Relaxed structures from a DFT study of vanadium (V, which isn't a vacancy) on Al's site in Al7BN8 (Cm)

They can include metastable forms and reference structures, such as a clean host or a free molecule. Learned potentials proposed many of the starting structures, and made any amorphous part.

A periodic cell (Al104B15N120V, charge +2), relaxed in r2SCAN:
240
Lattice="9.7746 -9.1373 5.2844 -9.7746 -9.1373 -5.2844 4.8652 -9.1373 -10.5552" pbc="T T T"
N -1.709 -16.439 -13.383
Al 0.07 -22.862 -13.138
Al 0.07 -19.785 -13.114
Al -4.778 -16.759 -13.093
Al 0.078 -13.652 -13.131
N -1.889 -19.697 -13.01
N 0.803 -21.319 -12.287
N 0.615 -18.233 -12.3
N -4.211 -15.228 -12.277
N 0.839 -15.181 -12.289
Al -2.385 -15.078 -12.27
B -2.575 -18.7 -12.046
N 2.97 -21.327 -10.676
N -1.94 -18.347 -10.699
N 2.972 -15.22 -10.674
N -1.91 -12.173 -10.682
Al -0.01 -18.284 -10.57
Al -4.893 -15.225 -10.555
N -1.752 -15.241 -10.562
Al -0.011 -12.168 -10.556
N 3.155 -24.379 -10.527
Al 0.124 -21.336 -10.526
N 3.114 -18.274 -10.541
Al 0.131 -15.22 -10.539
N 3.134 -12.17 -10.529
N 0.585 -16.784 -9.653
Al -2.409 -16.723 -9.66
N 5.59 -25.904 -9.627
Al 2.492 -22.88 -9.642
N 5.512 -22.816 -9.634
N 0.599 -19.775 -9.646
Al 2.486 -19.767 -9.646
N 5.489 -19.82 -9.64
Al 2.48 -16.783 -9.65
N -4.28 -16.733 -9.649
N 5.487 -16.724 -9.64
N -4.269 -13.731 -9.645
Al -2.386 -13.733 -9.646
N 0.602 -13.671 -9.64
Al 2.485 -13.665 -9.646
N 5.493 -13.724 -9.633
N 0.608 -10.675 -9.634
Al 2.479 -10.687 -9.644
N 5.494 -10.622 -9.622
Al 4.951 -22.846 -7.855
Al 0.079 -19.811 -7.857
Al 4.95 -19.779 -7.861
Al 9.839 -19.786 -7.851
Al 4.947 -16.766 -7.863
Al 0.064 -16.743 -7.865
Al 9.837 -16.735 -7.853
Al -4.809 -13.691 -7.864
Al 0.069 -13.717 -7.86
Al 4.941 -13.714 -7.86
Al -4.804 -10.674 -7.871
Al 4.912 -10.722 -7.861
Al 0.066 -10.646 -7.859
N 3.047 -22.973 -7.799
N 7.933 -22.618 -7.79
N 7.92 -19.891 -7.801
N 3.032 -19.673 -7.805
N 3.028 -16.878 -7.809
N -1.853 -16.635 -7.822
N 7.92 -16.62 -7.799
N 7.927 -13.85 -7.802
N -1.849 -13.833 -7.808
N 3.028 -13.58 -7.802
N -6.723 -10.768 -7.795
N 3.026 -10.79 -7.799
N -1.851 -10.531 -7.803
N 3.087 -7.513 -7.803
N 0.664 -21.324 -6.995
Al 2.503 -21.319 -6.979
N 5.707 -21.311 -7.019
B 7.345 -21.274 -7.001
N 10.436 -21.29 -6.983
N 0.82 -18.275 -7.022
B 2.449 -18.275 -7.007
N 5.538 -18.271 -6.997
Al 7.378 -18.26 -6.981
N 10.599 -18.261 -7.003
N -4.064 -15.227 -7.024
B -2.437 -15.227 -7.008
N 0.652 -15.232 -7.003
Al 2.491 -15.232 -6.991
N 5.704 -15.236 -7.018
B 7.335 -15.249 -7
N 10.43 -15.229 -6.98
B -7.315 -12.173 -7.002
N -4.226 -12.178 -6.996
Al -2.385 -12.183 -6.987
N 0.814 -12.182 -7.016
B 2.439 -12.192 -6.997
N 5.535 -12.205 -6.988
N 5.731 -9.212 -6.973
N -4.067 -9.134 -7.032
B -2.423 -9.14 -7.012
N 0.658 -9.136 -6.994
Al 2.492 -9.145 -6.981
Al 7.369 -12.276 -6.949
N 2.981 -18.275 -5.406
N 12.766 -18.263 -5.382
N -1.907 -15.231 -5.41
N 7.864 -15.238 -5.397
N -6.787 -12.157 -5.387
N 2.972 -12.181 -5.402
N -1.909 -9.148 -5.406
N 2.987 -6.093 -5.399
N 3.145 -21.319 -5.255
Al 5.021 -21.316 -5.26
Al 0.132 -18.273 -5.265
Al 4.881 -18.276 -5.284
N 8.021 -18.271 -5.256
Al 9.893 -18.269 -5.252
Al -0.01 -15.231 -5.289
N 3.135 -15.226 -5.267
Al 5.012 -15.233 -5.264
Al 9.762 -15.236 -5.269
Al -4.885 -12.187 -5.282
N -1.758 -12.185 -5.258
Al 0.119 -12.183 -5.262
Al 4.867 -12.197 -5.27
Al -4.669 -9.132 -5.268
Al -0.004 -9.143 -5.279
N 3.122 -9.142 -5.254
Al 0.146 -6.083 -5.261
N 8.017 -12.209 -5.238
Al 4.977 -9.154 -5.207
N -6.616 -9.095 -5.231
N 0.622 -19.817 -4.358
Al 2.502 -19.827 -4.375
N 5.5 -19.769 -4.36
Al 7.381 -19.76 -4.366
Al -2.389 -16.781 -4.372
N 5.497 -16.778 -4.363
Al 7.378 -16.788 -4.366
N 0.618 -16.725 -4.365
Al 2.495 -16.72 -4.396
Al 12.261 -16.723 -4.351
N -4.27 -13.679 -4.361
Al -2.39 -13.679 -4.374
N 0.607 -13.733 -4.367
Al 2.485 -13.737 -4.388
N 5.498 -13.688 -4.358
Al 7.379 -13.701 -4.35
Al -2.388 -10.701 -4.362
N 0.603 -10.639 -4.356
Al 2.48 -10.633 -4.363
N -4.208 -7.577 -4.406
Al -2.328 -7.576 -4.387
N 0.604 -7.64 -4.36
Al 2.486 -7.645 -4.364
V -7.202 -7.549 -4.429
N 0.625 -4.537 -4.357
Al 2.503 -4.529 -4.363
N 10.391 -16.726 -4.345
N 10.39 -13.743 -4.349
Al 7.371 -10.756 -4.303
N -4.295 -10.681 -4.346
N 5.495 -10.704 -4.344
Al -7.282 -10.641 -4.334
Al 0.072 -16.761 -2.597
Al 9.843 -16.765 -2.571
Al 4.972 -16.733 -2.594
Al 0.064 -13.682 -2.596
Al 4.962 -13.711 -2.586
Al 9.854 -13.7 -2.57
Al 0.07 -10.666 -2.576
Al 4.951 -10.65 -2.564
Al 0.079 -7.597 -2.576
Al 4.959 -7.622 -2.575
Al -4.686 -7.543 -2.629
Al 0.09 -4.571 -2.58
N -1.833 -16.872 -2.524
N 7.925 -16.878 -2.518
N 3.043 -16.609 -2.534
N 3.036 -13.836 -2.538
N -1.846 -13.581 -2.521
N 7.934 -13.583 -2.514
N -1.856 -10.782 -2.519
N 7.934 -10.792 -2.499
N 3.038 -10.535 -2.526
N 3.042 -7.736 -2.527
N -1.846 -7.477 -2.526
N -1.826 -4.677 -2.519
N 3.048 -4.428 -2.513
N 0.838 -15.225 -1.757
B 2.446 -15.218 -1.825
N 0.68 -18.261 -1.71
Al 2.509 -18.262 -1.741
Al -2.374 -15.231 -1.703
N 5.551 -15.222 -1.725
Al 7.399 -15.226 -1.705
N 10.615 -15.238 -1.734
B 12.241 -15.223 -1.707
B -2.426 -12.185 -1.717
N 0.66 -12.184 -1.718
Al 2.499 -12.177 -1.711
N 5.714 -12.185 -1.733
B 7.349 -12.187 -1.703
Al -2.383 -9.126 -1.71
N 0.824 -9.134 -1.74
B 2.456 -9.132 -1.72
N 5.549 -9.136 -1.718
Al 7.389 -9.136 -1.696
B -2.405 -6.059 -1.712
N 0.667 -6.084 -1.716
Al 2.508 -6.086 -1.705
Al -2.366 -3.027 -1.702
N 0.837 -3.031 -1.733
N 3.002 -15.202 -0.171
N 7.874 -12.177 -0.112
N 2.99 -9.128 -0.129
Al 0.146 -15.188 -0.006
Al 4.96 -15.205 -0.002
N 8.042 -15.211 0.018
Al 0.004 -12.173 -0.001
N 3.152 -12.167 0.01
Al 5.032 -12.165 0.023
Al 9.777 -12.179 0.007
Al 0.133 -9.133 0.017
Al 4.889 -9.128 0.001
N 8.031 -9.131 0.025
Al 0.007 -6.088 0.001
N 3.146 -6.086 0.019
Al 5.022 -6.091 0.021
Al 0.14 -3.047 0.019
Al 0.003 -0.02 -0.016
N 5.511 -13.716 0.928
Al 7.407 -13.726 0.922
Al 2.519 -13.609 0.942
Al 2.507 -10.669 0.908
N 5.511 -10.623 0.925
Al 7.392 -10.617 0.918
Al 2.504 -7.577 0.91
N 5.507 -7.635 0.925
Al 2.506 -4.606 0.913
Al 9.858 -10.643 2.699
N 7.947 -10.518 2.765
B 7.357 -9.126 3.557

A periodic cell (Al41B6N48V, charge +2), relaxed in HSE06:
96
Lattice="9.7657 0 0.0055 4.8829 -9.1373 0.0027 -0.0177 0 -10.5579" pbc="T T T"
N 8.019 -9.075 -10.501
Al 9.955 -9.124 -10.533
Al 9.813 -6.084 -10.509
N 12.955 -6.093 -10.541
N 8.016 -3.051 -10.541
Al 9.898 -3.049 -10.528
N 7.906 -6.096 -10.432
N 5.586 -7.629 -9.627
V 7.439 -7.563 -9.613
N 10.446 -7.589 -9.646
Al 12.311 -7.585 -9.645
Al 2.516 -4.607 -9.64
N 10.399 -4.582 -9.615
N 5.505 -4.533 -9.639
Al 7.377 -4.474 -9.568
Al 7.366 -1.553 -9.648
Al 2.474 -1.494 -9.614
N 5.467 -1.542 -9.629
N 10.371 -1.489 -9.62
N 8.026 -7.451 -7.988
Al 9.93 -7.574 -7.879
Al 4.958 -4.583 -7.856
Al 9.794 -1.578 -7.855
Al 4.997 -7.629 -7.811
N 12.852 -7.516 -7.802
N 3.051 -4.723 -7.79
Al 9.845 -4.552 -7.842
N 7.922 -4.348 -7.76
N 7.894 -1.645 -7.797
Al 4.957 -1.509 -7.841
N 3.003 -1.424 -7.739
N 10.402 -9.113 -7.004
N 5.56 -6.097 -6.995
N 10.629 -6.074 -7.006
B 12.24 -6.07 -6.976
Al 7.387 -5.981 -6.998
Al 2.49 -3.121 -6.951
N 10.425 -3.053 -6.972
N 5.695 -3.041 -7.013
B 7.338 -3.021 -6.993
N 0.842 -0.08 -6.979
Al 7.372 0 -6.986
B 2.321 -0.398 -6.797
N 12.738 -6.101 -5.4
N 7.852 -3.034 -5.398
N 2.948 -0.082 -5.426
Al 4.867 -6.099 -5.285
N 8.017 -6.108 -5.289
Al 9.898 -6.099 -5.263
Al 5.001 -3.052 -5.259
Al 9.749 -3.055 -5.26
Al 4.874 -0.02 -5.289
N 7.989 -0.012 -5.255
N 3.123 -3.07 -5.233
Al 0.082 -0.031 -5.227
Al 7.348 -7.611 -4.454
N 10.348 -7.654 -4.363
Al 12.237 -7.656 -4.374
N 5.481 -7.609 -4.379
Al 2.479 -4.558 -4.354
N 5.489 -4.603 -4.372
Al 7.365 -4.596 -4.424
N 5.475 -1.505 -4.356
Al 7.356 -1.497 -4.357
N 10.364 -4.559 -4.347
Al 2.477 -1.614 -4.309
N 10.367 -1.564 -4.329
Al 4.923 -7.651 -2.608
Al 9.841 -7.595 -2.584
N 7.888 -7.454 -2.581
N 7.891 -4.748 -2.56
Al 9.841 -4.594 -2.573
Al 4.928 -4.534 -2.606
Al 4.958 -1.534 -2.575
Al 9.824 -1.522 -2.558
N 12.784 -7.754 -2.522
N 3.022 -4.435 -2.505
N 3.035 -1.639 -2.482
N 7.907 -1.399 -2.511
B 7.238 -6.098 -2.12
N 5.732 -6.098 -1.815
N 5.545 -9.13 -1.713
Al 7.373 -9.113 -1.716
N 10.585 -9.133 -1.74
N 10.413 -6.096 -1.69
Al 12.266 -6.099 -1.691
N 5.538 -3.052 -1.717
Al 7.371 -3.062 -1.701
N 10.585 -3.053 -1.725
B 2.446 -3.05 -1.702
B 7.343 -0.004 -1.736
N 2.982 -3.028 -0.107
N 7.886 -0.003 -0.126
Al 5.084 -6.058 -0.019
Al 4.883 -3.039 -0.001
Al 9.775 -0.02 -0.005

A periodic cell (Al41B6N48V, charge +1, net moment 1 μB), relaxed in HSE06:
96
Lattice="9.7657 0 0.0055 4.8829 -9.1373 0.0027 -0.0177 0 -10.5579" pbc="T T T"
N 8.024 -9.129 -10.528
Al 5.011 -6.072 -10.55
N 12.903 -6.098 -10.528
N 8.014 -3.051 -10.537
Al 9.892 -3.046 -10.536
Al 5.051 -0.007 -10.544
N 5.541 -7.633 -9.632
V 7.429 -7.618 -9.627
N 10.349 -7.584 -9.63
Al 12.249 -7.581 -9.639
Al 2.491 -4.604 -9.643
N 10.371 -4.594 -9.632
N 5.489 -4.541 -9.633
Al 7.364 -4.512 -9.626
N 5.485 -1.551 -9.634
Al 7.371 -1.562 -9.641
Al 2.473 -1.508 -9.632
N 10.365 -1.494 -9.628
Al 4.95 -4.58 -7.851
Al 9.839 -4.558 -7.85
Al 4.952 -1.516 -7.852
N 7.909 -7.769 -7.797
Al 4.953 -7.608 -7.831
Al 9.867 -7.622 -7.84
N 12.805 -7.495 -7.802
N 3.032 -4.708 -7.797
N 7.92 -4.444 -7.799
N 7.909 -1.663 -7.794
Al 9.826 -1.545 -7.846
N 3.027 -1.4 -7.793
N 5.544 -6.093 -6.992
Al 7.377 -6.067 -6.97
N 10.594 -6.091 -7.011
B 12.224 -6.084 -6.989
Al 2.497 -3.058 -6.974
N 10.425 -3.05 -6.988
N 5.708 -3.046 -7.014
B 7.332 -3.038 -6.989
B 2.436 -0.055 -6.976
N 0.822 -0.013 -7.013
N 5.54 -0.002 -6.993
Al 7.383 -0.009 -6.978
N 12.739 -6.095 -5.406
N 7.856 -3.049 -5.405
N 2.971 -0.013 -5.413
Al 4.872 -6.095 -5.274
N 8.021 -6.1 -5.259
Al 9.901 -6.094 -5.252
N 3.135 -3.051 -5.252
Al 5.013 -3.05 -5.256
Al 9.757 -3.049 -5.274
Al 0.125 -0.008 -5.254
Al 4.875 -0.007 -5.277
N 8.015 -0.005 -5.255
Al 12.258 -7.652 -4.367
N 5.494 -7.594 -4.36
Al 7.373 -7.59 -4.377
N 10.375 -7.645 -4.357
N 5.495 -4.599 -4.359
Al 7.376 -4.605 -4.371
Al 2.493 -4.539 -4.366
N 10.377 -4.545 -4.354
Al 2.493 -1.566 -4.363
N 10.378 -1.553 -4.35
N 5.494 -1.501 -4.358
Al 7.377 -1.494 -4.363
Al 4.953 -7.63 -2.585
Al 9.845 -7.604 -2.581
Al 4.955 -4.553 -2.584
Al 9.845 -4.581 -2.578
Al 4.963 -1.538 -2.582
Al 9.841 -1.516 -2.575
N 12.802 -7.752 -2.514
N 7.919 -7.484 -2.524
N 7.919 -4.712 -2.52
N 3.037 -4.437 -2.515
N 3.041 -1.653 -2.51
N 7.923 -1.391 -2.513
B 7.33 -6.093 -1.775
N 5.547 -9.136 -1.712
N 5.714 -6.093 -1.748
N 10.431 -6.093 -1.712
Al 12.275 -6.095 -1.701
B 2.456 -3.049 -1.722
N 5.548 -3.048 -1.715
Al 7.386 -3.049 -1.704
N 10.597 -3.047 -1.732
Al 2.496 -0.001 -1.725
N 5.717 0 -1.742
B 7.346 -0.001 -1.733
N 12.75 -9.135 -0.111
N 7.858 -6.104 -0.144
N 2.984 -3.043 -0.121
Al 9.794 -6.081 0
Al 4.885 -3.045 -0.003
Al 9.767 -0.012 -0.003

A periodic cell (Al41B6N48V, net moment 2 μB), relaxed in HSE06:
96
Lattice="9.7657 0 0.0055 4.8829 -9.1373 0.0027 -0.0177 0 -10.5579" pbc="T T T"
Al 5.003 -6.091 -10.541
N 12.884 -6.096 -10.532
N 8.013 -3.035 -10.537
Al 9.89 -3.045 -10.535
Al 5.03 -0.018 -10.548
Al 7.365 -4.521 -9.652
N 5.463 -7.639 -9.634
V 7.447 -7.642 -9.628
N 10.323 -7.587 -9.63
Al 12.238 -7.58 -9.639
Al 2.486 -4.607 -9.646
N 10.37 -4.593 -9.633
N 5.483 -4.544 -9.635
N 5.496 -1.557 -9.633
Al 7.375 -1.556 -9.641
Al 2.484 -1.513 -9.644
N 10.37 -1.497 -9.632
Al 4.949 -7.609 -7.851
Al 4.952 -4.585 -7.856
Al 9.834 -4.562 -7.855
Al 4.953 -1.519 -7.856
Al 9.843 -7.635 -7.826
N 12.789 -7.489 -7.793
N 3.031 -4.709 -7.798
N 7.915 -4.447 -7.8
N 7.92 -1.659 -7.795
Al 9.841 -1.536 -7.85
N 3.036 -1.402 -7.797
N 7.933 -7.773 -7.692
B 7.34 -9.133 -6.966
N 5.539 -6.095 -6.991
Al 7.378 -6.092 -6.959
N 10.59 -6.092 -7.009
B 12.217 -6.093 -6.993
Al 2.5 -3.053 -6.983
N 5.71 -3.051 -7.016
B 7.336 -3.05 -6.999
N 10.426 -3.051 -6.992
N 0.825 -0.003 -7.009
N 5.549 -0.015 -6.986
Al 7.386 -0.009 -6.976
N 12.741 -6.097 -5.402
N 7.859 -3.048 -5.409
N 2.975 -0.016 -5.381
Al 4.875 -6.096 -5.276
Al 9.897 -6.093 -5.251
N 3.136 -3.052 -5.26
Al 5.014 -3.05 -5.261
Al 9.759 -3.05 -5.278
Al 0.133 -0.004 -5.255
Al 4.875 -0.008 -5.273
N 8.021 -0.004 -5.252
N 8.019 -6.088 -5.24
Al 12.261 -7.651 -4.364
N 5.496 -7.591 -4.355
Al 7.379 -7.584 -4.36
N 10.379 -7.644 -4.356
N 5.491 -4.596 -4.359
Al 7.373 -4.597 -4.368
Al 2.497 -4.541 -4.37
N 10.382 -4.544 -4.357
Al 2.491 -1.57 -4.364
N 10.374 -1.556 -4.352
N 5.498 -1.504 -4.356
Al 7.38 -1.494 -4.366
Al 4.963 -7.625 -2.577
Al 9.841 -7.605 -2.577
Al 4.958 -4.555 -2.579
Al 9.842 -4.578 -2.581
Al 4.959 -1.539 -2.58
Al 9.841 -1.515 -2.574
N 12.808 -7.749 -2.516
N 7.925 -7.486 -2.519
N 7.922 -4.683 -2.535
N 3.04 -4.441 -2.522
N 3.038 -1.669 -2.525
N 7.924 -1.388 -2.517
N 5.711 -6.085 -1.742
B 7.344 -6.063 -1.727
N 10.437 -6.091 -1.723
Al 12.275 -6.094 -1.703
B 2.46 -3.052 -1.725
N 5.549 -3.045 -1.713
Al 7.389 -3.041 -1.703
N 10.599 -3.048 -1.733
N 0.664 -0.002 -1.717
Al 2.503 -0.01 -1.724
N 5.721 -0.001 -1.746
B 7.345 0 -1.729
N 7.877 -6.025 -0.191
N 12.74 -9.135 -0.118
N 2.983 -3.059 -0.128
Al 9.768 -6.074 -0.014
Al 4.883 -3.049 0.001
N 3.174 -0.061 -0.014
Al 9.763 0 0.004

A periodic cell (Al41B6N48V, charge -1, net moment 3 μB), relaxed in HSE06:
96
Lattice="9.7657 0 0.0055 4.8829 -9.1373 0.0027 -0.0177 0 -10.5579" pbc="T T T"
Al 4.876 -9.127 -10.55
Al 4.865 -3.05 -10.554
Al 5.013 -6.108 -10.53
N 12.876 -6.096 -10.534
N 8.003 -3.046 -10.526
Al 9.877 -3.047 -10.53
Al 5.003 -0.022 -10.549
Al 2.484 -1.496 -9.653
N 5.438 -7.644 -9.634
N 10.304 -7.588 -9.627
Al 12.238 -7.584 -9.639
V 7.532 -7.545 -9.561
Al 2.485 -4.608 -9.647
Al 7.367 -4.579 -9.643
N 10.369 -4.594 -9.631
N 5.475 -4.545 -9.638
N 5.498 -1.556 -9.631
Al 7.376 -1.56 -9.641
N 10.368 -1.502 -9.634
Al 4.962 -7.606 -7.868
Al 4.956 -4.59 -7.859
Al 9.825 -4.559 -7.855
Al 4.952 -1.522 -7.857
Al 9.847 -1.532 -7.852
Al 9.837 -7.642 -7.809
N 12.782 -7.486 -7.786
N 3.031 -4.714 -7.797
N 7.913 -4.394 -7.773
N 7.927 -1.645 -7.797
N 3.04 -1.42 -7.799
N 7.959 -7.821 -7.588
N 5.534 -6.096 -6.988
Al 7.38 -6.107 -7.02
N 10.589 -6.09 -7.007
B 12.216 -6.096 -6.998
Al 2.501 -3.057 -6.988
N 5.706 -3.05 -7.015
B 7.348 -3.052 -7.006
N 10.427 -3.05 -6.991
N 0.825 -0.006 -7.001
N 5.557 -0.025 -6.979
Al 7.391 -0.008 -6.975
B 7.352 -9.131 -6.943
N 12.743 -6.099 -5.399
N 7.859 -3.037 -5.405
N 2.974 -0.038 -5.351
Al 4.878 -6.097 -5.279
N 8.008 -6.08 -5.264
Al 9.881 -6.093 -5.257
N 3.133 -3.058 -5.26
Al 9.756 -3.05 -5.28
Al 5.011 -3.048 -5.263
Al 0.133 -0.005 -5.253
Al 4.872 -0.014 -5.27
N 8.021 -0.003 -5.247
N 5.496 -7.592 -4.358
Al 7.381 -7.581 -4.374
N 10.377 -7.644 -4.362
Al 12.26 -7.65 -4.363
N 5.487 -4.593 -4.362
Al 7.369 -4.592 -4.39
Al 2.498 -4.546 -4.371
N 10.384 -4.545 -4.363
Al 2.486 -1.581 -4.354
Al 7.379 -1.493 -4.36
N 10.368 -1.56 -4.348
N 5.498 -1.507 -4.349
Al 4.968 -7.623 -2.576
Al 9.836 -7.606 -2.582
N 7.921 -4.663 -2.571
Al 4.958 -4.556 -2.58
Al 9.837 -4.579 -2.589
Al 4.95 -1.538 -2.573
Al 9.838 -1.515 -2.568
N 12.81 -7.749 -2.518
N 7.926 -7.491 -2.541
N 3.041 -4.444 -2.525
N 3.031 -1.678 -2.526
N 7.921 -1.39 -2.512
N 5.707 -6.082 -1.748
N 10.443 -6.092 -1.735
Al 12.278 -6.095 -1.705
B 7.355 -6.045 -1.742
B 2.46 -3.05 -1.719
N 10.592 -3.053 -1.731
N 5.546 -3.045 -1.712
Al 7.388 -3.048 -1.695
N 0.661 -0.003 -1.722
Al 2.502 -0.003 -1.711
N 5.72 0 -1.746
B 7.345 -0.005 -1.721
N 7.899 -5.964 -0.282
N 2.982 -3.065 -0.129
N 7.856 -0.001 -0.125
Al 9.76 -6.066 -0.026
N 3.172 -0.078 -0.031

A periodic cell (Al41B6N48V, charge -2, net moment 2 μB), relaxed in HSE06:
96
Lattice="9.7657 0 0.0055 4.8829 -9.1373 0.0027 -0.0177 0 -10.5579" pbc="T T T"
Al 4.886 -9.125 -10.546
Al 5.038 -6.109 -10.532
Al 9.71 -6.067 -10.544
N 12.892 -6.099 -10.529
Al 4.882 -3.061 -10.546
N 8.001 -3.083 -10.509
Al 9.873 -3.054 -10.524
Al 5.002 -0.02 -10.543
N 5.464 -7.646 -9.637
N 10.332 -7.604 -9.633
Al 12.247 -7.588 -9.633
Al 7.413 -4.674 -9.58
Al 2.496 -4.608 -9.64
N 5.493 -4.552 -9.635
N 10.388 -4.583 -9.632
N 5.495 -1.558 -9.63
Al 7.376 -1.58 -9.633
Al 2.486 -1.484 -9.65
N 10.368 -1.505 -9.634
V 7.574 -7.475 -9.521
Al 4.989 -7.607 -7.868
Al 4.982 -4.58 -7.855
Al 9.767 -4.588 -7.869
Al 4.941 -1.504 -7.853
Al 9.786 -7.601 -7.828
N 12.803 -7.474 -7.783
N 3.048 -4.717 -7.792
N 7.918 -1.594 -7.792
N 3.031 -1.455 -7.798
Al 9.833 -1.546 -7.85
N 7.878 -4.256 -7.71
N 7.92 -7.917 -7.577
Al 7.431 -6.095 -7.155
N 10.427 -9.133 -6.983
Al 12.262 -9.111 -6.97
N 5.56 -6.092 -6.999
N 10.613 -6.087 -7.003
B 12.228 -6.093 -7.003
Al 2.49 -3.079 -6.986
N 10.416 -3.07 -6.994
N 5.686 -3.016 -7
B 7.339 -2.994 -6.985
N 0.808 -0.032 -6.994
B 2.452 -0.043 -6.948
N 12.758 -6.097 -5.391
N 7.854 -3 -5.377
Al 4.896 -6.096 -5.298
N 8.012 -6.08 -5.326
Al 9.881 -6.091 -5.27
N 3.121 -3.062 -5.25
Al 9.75 -3.053 -5.281
Al 4.999 -3.037 -5.258
N 2.969 -0.065 -5.344
Al 0.122 -0.013 -5.254
Al 4.865 -0.005 -5.276
N 12.892 -9.134 -5.234
N 5.496 -7.595 -4.37
Al 7.384 -7.582 -4.423
N 10.378 -7.637 -4.36
Al 12.26 -7.64 -4.358
Al 2.496 -4.553 -4.366
N 5.488 -4.589 -4.372
Al 7.373 -4.593 -4.432
N 10.383 -4.55 -4.359
Al 2.48 -1.586 -4.339
N 10.363 -1.564 -4.339
N 5.489 -1.497 -4.341
Al 7.371 -1.482 -4.339
Al 4.966 -7.627 -2.588
Al 9.833 -7.602 -2.579
N 7.923 -7.504 -2.586
N 7.918 -4.666 -2.609
Al 4.958 -4.558 -2.589
Al 9.833 -4.589 -2.583
Al 4.95 -1.539 -2.565
Al 9.835 -1.52 -2.56
N 12.81 -7.75 -2.514
N 3.041 -4.446 -2.52
N 3.03 -1.678 -2.51
N 7.918 -1.394 -2.493
N 5.696 -6.088 -1.771
B 7.349 -6.057 -1.785
Al 7.388 -9.125 -1.703
N 10.438 -6.095 -1.715
Al 12.274 -6.098 -1.691
N 5.549 -3.051 -1.713
Al 7.392 -3.075 -1.683
N 10.592 -3.055 -1.726
B 2.463 -3.049 -1.708
N 0.663 -0.003 -1.723
N 5.719 -0.002 -1.741
B 7.347 -0.012 -1.707
N 7.881 -5.985 -0.365
N 2.993 -3.059 -0.127
N 7.865 -0.011 -0.122
N 3.166 -0.043 -0.014

A periodic cell (Al41B6N48V, charge -3, net moment 3 μB), relaxed in HSE06:
96
Lattice="9.7657 0 0.0055 4.8829 -9.1373 0.0027 -0.0177 0 -10.5579" pbc="T T T"
Al 4.891 -9.121 -10.542
Al 5.049 -6.111 -10.535
Al 9.692 -6.066 -10.536
N 12.894 -6.095 -10.532
Al 4.88 -3.056 -10.543
N 8.006 -3.075 -10.512
Al 9.878 -3.054 -10.521
Al 4.998 -0.021 -10.54
N 5.428 -7.643 -9.636
N 10.343 -7.608 -9.636
Al 12.257 -7.585 -9.628
Al 7.42 -4.685 -9.582
Al 2.5 -4.607 -9.639
N 10.4 -4.579 -9.637
N 5.491 -4.547 -9.639
N 5.505 -1.558 -9.626
Al 7.381 -1.577 -9.632
Al 2.491 -1.463 -9.639
N 10.369 -1.504 -9.632
V 7.602 -7.433 -9.514
Al 5.008 -7.617 -7.868
Al 4.995 -4.58 -7.855
Al 9.729 -4.626 -7.886
Al 4.934 -1.497 -7.854
Al 9.748 -7.592 -7.834
N 12.811 -7.472 -7.773
N 3.058 -4.726 -7.79
N 7.917 -1.578 -7.791
Al 9.83 -1.555 -7.849
N 3.03 -1.481 -7.79
N 7.854 -4.223 -7.701
N 7.915 -7.967 -7.52
Al 7.447 -6.113 -7.181
N 10.426 -9.129 -6.982
Al 12.259 -9.101 -6.97
N 5.566 -6.095 -6.997
N 10.628 -6.094 -6.997
B 12.23 -6.101 -7.006
Al 2.482 -3.099 -6.989
N 10.406 -3.091 -7.003
N 5.676 -3.005 -6.996
B 7.33 -2.978 -6.985
N 0.8 -0.051 -6.981
B 2.455 -0.055 -6.925
N 12.766 -6.101 -5.38
N 7.851 -2.986 -5.379
Al 4.901 -6.097 -5.3
N 8.015 -6.078 -5.328
Al 9.883 -6.094 -5.274
Al 9.746 -3.06 -5.288
Al 4.989 -3.033 -5.26
N 2.967 -0.086 -5.307
Al 4.859 -0.005 -5.277
N 12.887 -9.132 -5.229
N 3.112 -3.068 -5.248
Al 0.118 -0.019 -5.249
Al 7.372 -4.583 -4.453
N 5.499 -7.598 -4.372
Al 7.388 -7.586 -4.431
N 10.38 -7.639 -4.358
Al 12.26 -7.639 -4.353
Al 2.497 -4.56 -4.363
N 5.487 -4.585 -4.379
N 10.387 -4.552 -4.36
Al 2.473 -1.599 -4.323
N 10.355 -1.573 -4.337
N 5.486 -1.498 -4.337
Al 7.368 -1.481 -4.334
Al 4.969 -7.623 -2.589
Al 9.831 -7.6 -2.577
N 7.925 -7.497 -2.602
Al 4.958 -4.554 -2.594
N 7.918 -4.637 -2.644
Al 9.829 -4.588 -2.584
Al 4.943 -1.534 -2.56
Al 9.835 -1.519 -2.556
N 12.813 -7.747 -2.513
N 3.043 -4.448 -2.522
N 3.026 -1.688 -2.506
N 7.919 -1.391 -2.491
N 5.691 -6.08 -1.784
B 7.356 -6.036 -1.803
Al 7.394 -9.11 -1.695
N 10.441 -6.094 -1.717
Al 12.275 -6.095 -1.688
Al 7.393 -3.074 -1.684
N 10.591 -3.054 -1.726
B 2.466 -3.044 -1.699
N 5.548 -3.048 -1.714
N 0.665 0 -1.725
N 5.724 0 -1.742
B 7.348 -0.012 -1.704
N 7.889 -5.945 -0.425
N 2.993 -3.062 -0.127
N 7.867 -0.011 -0.128
N 3.187 -0.083 -0.038
